Relaxed structures: Cu(111) on LaInO3(010) (orthorhombic perovskite structure)

The metal film is strained to fit the substrate, and the learned potential PET-MAD placed it. DFT then relaxed the substrate's upper half and the film's two nearest planes, with the rest of the film rigid.

The substrate's slab alone (12 In, 12 La and 36 O atoms), relaxed in r2SCAN+rVV10:
60
Lattice="5.7177 5.9343 0 -11.4354 5.9343 0 0 0 27.6282" pbc="T T F"
O -0.464 2.926 5.5
O -6.182 8.86 5.5
O -0.464 8.86 5.5
In -2.183 3.73 5.789
In 3.535 3.73 5.789
In -2.183 9.665 5.789
O -9.397 4.928 6.156
O -3.679 4.928 6.156
O 2.039 4.928 6.156
La -5.233 3.444 7.538
La 0.484 3.444 7.538
La -5.233 9.379 7.538
O -2.597 2.696 7.614
O -8.315 8.63 7.614
O -2.597 8.63 7.614
O -6.4 5.474 7.747
O -0.682 5.474 7.747
O 5.035 5.474 7.747
La -8.523 6.284 7.884
La -2.805 6.284 7.884
La 2.913 6.284 7.884
O 1.119 1.79 9.297
O -3.978 4.758 9.297
O 1.74 4.758 9.297
O -4.599 7.725 9.297
O 1.119 7.725 9.297
O -3.978 10.692 9.297
In -2.871 2.964 9.846
In 2.849 2.962 9.846
In -11.41 5.931 9.759
In -5.693 5.931 9.76
In 0.024 5.932 9.758
In -2.869 8.898 9.844
O -1.735 1.155 10.232
O -7.453 7.088 10.231
O -1.735 7.088 10.233
O -6.873 4.202 10.379
O -1.157 4.203 10.38
O -6.874 10.139 10.383
O -3.595 3.34 11.812
O 2.123 3.342 11.811
O -3.591 9.273 11.81
La -0.105 2.659 11.868
La -8.404 5.507 11.868
La -2.689 5.51 11.867
La 3.025 5.511 11.862
O -10.62 6.234 11.922
O -4.907 6.23 11.926
O 0.813 6.231 11.92
La -5.818 8.593 11.872
La -0.107 8.593 11.873
O -1.548 1.147 13.344
O -7.263 7.097 13.349
O -1.542 7.093 13.341
O -6.655 4.05 13.536
O -0.931 4.041 13.537
O -6.619 9.957 13.557
In -5.826 5.798 13.745
In -0.107 5.793 13.738
In -5.827 11.727 13.738

The substrate's slab alone (12 In, 12 La and 36 O atoms), relaxed in r2SCAN+rVV10:
60
Lattice="5.7177 5.9343 0 -11.4354 5.9343 0 0 0 27.6282" pbc="T T F"
O -0.464 2.926 5.5
O -6.182 8.86 5.5
O -0.464 8.86 5.5
In -2.183 3.73 5.789
In 3.535 3.73 5.789
In -2.183 9.665 5.789
O -9.397 4.928 6.156
O -3.679 4.928 6.156
O 2.039 4.928 6.156
La -5.233 3.444 7.538
La 0.484 3.444 7.538
La -5.233 9.379 7.538
O -2.597 2.696 7.614
O -8.315 8.63 7.614
O -2.597 8.63 7.614
O -6.4 5.474 7.747
O -0.682 5.474 7.747
O 5.035 5.474 7.747
La -8.523 6.284 7.884
La -2.805 6.284 7.884
La 2.913 6.284 7.884
O 1.119 1.79 9.297
O -3.978 4.758 9.297
O 1.74 4.758 9.297
O -4.599 7.725 9.297
O 1.119 7.725 9.297
O -3.978 10.692 9.297
In -2.867 2.963 9.847
In 2.851 2.963 9.847
In -11.41 5.93 9.758
In -5.692 5.93 9.758
In 0.025 5.93 9.758
In -2.867 8.898 9.847
O -1.74 1.147 10.218
O -7.458 7.081 10.218
O -1.74 7.081 10.218
O -6.874 4.205 10.392
O -1.156 4.205 10.392
O -6.874 10.139 10.392
O -3.585 3.338 11.81
O 2.133 3.338 11.81
O -3.585 9.272 11.81
La -0.099 2.653 11.878
La -8.418 5.516 11.858
La -2.701 5.516 11.858
La 3.017 5.516 11.858
O -10.634 6.229 11.916
O -4.916 6.229 11.916
O 0.802 6.229 11.916
La -5.816 8.587 11.878
La -0.099 8.587 11.878
O -1.562 1.124 13.329
O -7.28 7.058 13.329
O -1.562 7.058 13.329
O -6.553 3.987 13.607
O -0.836 3.987 13.607
O -6.553 9.921 13.607
In -5.827 5.784 13.747
In -0.11 5.784 13.747
In -5.827 11.718 13.747

The strained film alone (80 Cu atoms), relaxed in r2SCAN+rVV10:
80
Lattice="5.7177 5.9343 0 -11.4354 5.9343 0 0 0 27.6282" pbc="T T F"
Cu 0.364 1.528 15.857
Cu -3.639 2.715 15.857
Cu -1.352 3.309 15.857
Cu 0.935 3.902 15.857
Cu -5.354 4.495 15.857
Cu 3.223 4.495 15.857
Cu -3.067 5.089 15.857
Cu -9.356 5.682 15.857
Cu -0.78 5.682 15.857
Cu -7.069 6.276 15.857
Cu 1.507 6.276 15.857
Cu -4.782 6.869 15.857
Cu 3.794 6.869 15.857
Cu -2.495 7.463 15.857
Cu -8.785 8.056 15.857
Cu -0.208 8.056 15.857
Cu -6.497 8.649 15.857
Cu -4.21 9.243 15.857
Cu -1.923 9.836 15.857
Cu -5.926 11.023 15.857
Cu -0.969 1.972 17.96
Cu 1.318 2.565 17.96
Cu -4.971 3.159 17.96
Cu -2.684 3.752 17.96
Cu -0.397 4.346 17.96
Cu -6.686 4.939 17.96
Cu 1.89 4.939 17.96
Cu -4.399 5.532 17.96
Cu 4.177 5.532 17.96
Cu -10.689 6.126 17.96
Cu -2.112 6.126 17.96
Cu -8.402 6.719 17.96
Cu 0.175 6.719 17.96
Cu -6.115 7.313 17.96
Cu 2.462 7.313 17.96
Cu -3.828 7.906 17.96
Cu -1.541 8.5 17.96
Cu -7.83 9.093 17.96
Cu -5.543 9.686 17.96
Cu -3.256 10.28 17.96
Cu -0.587 0.633 20.064
Cu -2.302 2.414 20.064
Cu -0.015 3.007 20.064
Cu -6.304 3.601 20.064
Cu 2.272 3.601 20.064
Cu -4.017 4.194 20.064
Cu -1.73 4.787 20.064
Cu -8.02 5.381 20.064
Cu 0.557 5.381 20.064
Cu -5.733 5.974 20.064
Cu 2.844 5.974 20.064
Cu -3.446 6.568 20.064
Cu -9.735 7.161 20.064
Cu -1.159 7.161 20.064
Cu -7.448 7.755 20.064
Cu 1.129 7.755 20.064
Cu -5.161 8.348 20.064
Cu -2.874 8.941 20.064
Cu -6.876 10.128 20.064
Cu -4.589 10.722 20.064
Cu -1.921 1.029 22.12
Cu 0.366 1.623 22.12
Cu -3.636 2.809 22.12
Cu -1.349 3.403 22.12
Cu -7.638 3.996 22.12
Cu 0.938 3.996 22.12
Cu -5.351 4.59 22.12
Cu 3.225 4.59 22.12
Cu -3.064 5.183 22.12
Cu -9.354 5.777 22.12
Cu -0.777 5.777 22.12
Cu -7.067 6.37 22.12
Cu 1.51 6.37 22.12
Cu -4.78 6.963 22.12
Cu -2.493 7.557 22.12
Cu -8.782 8.15 22.12
Cu -0.205 8.15 22.12
Cu -6.495 8.744 22.12
Cu -4.208 9.337 22.12
Cu -5.923 11.117 22.12
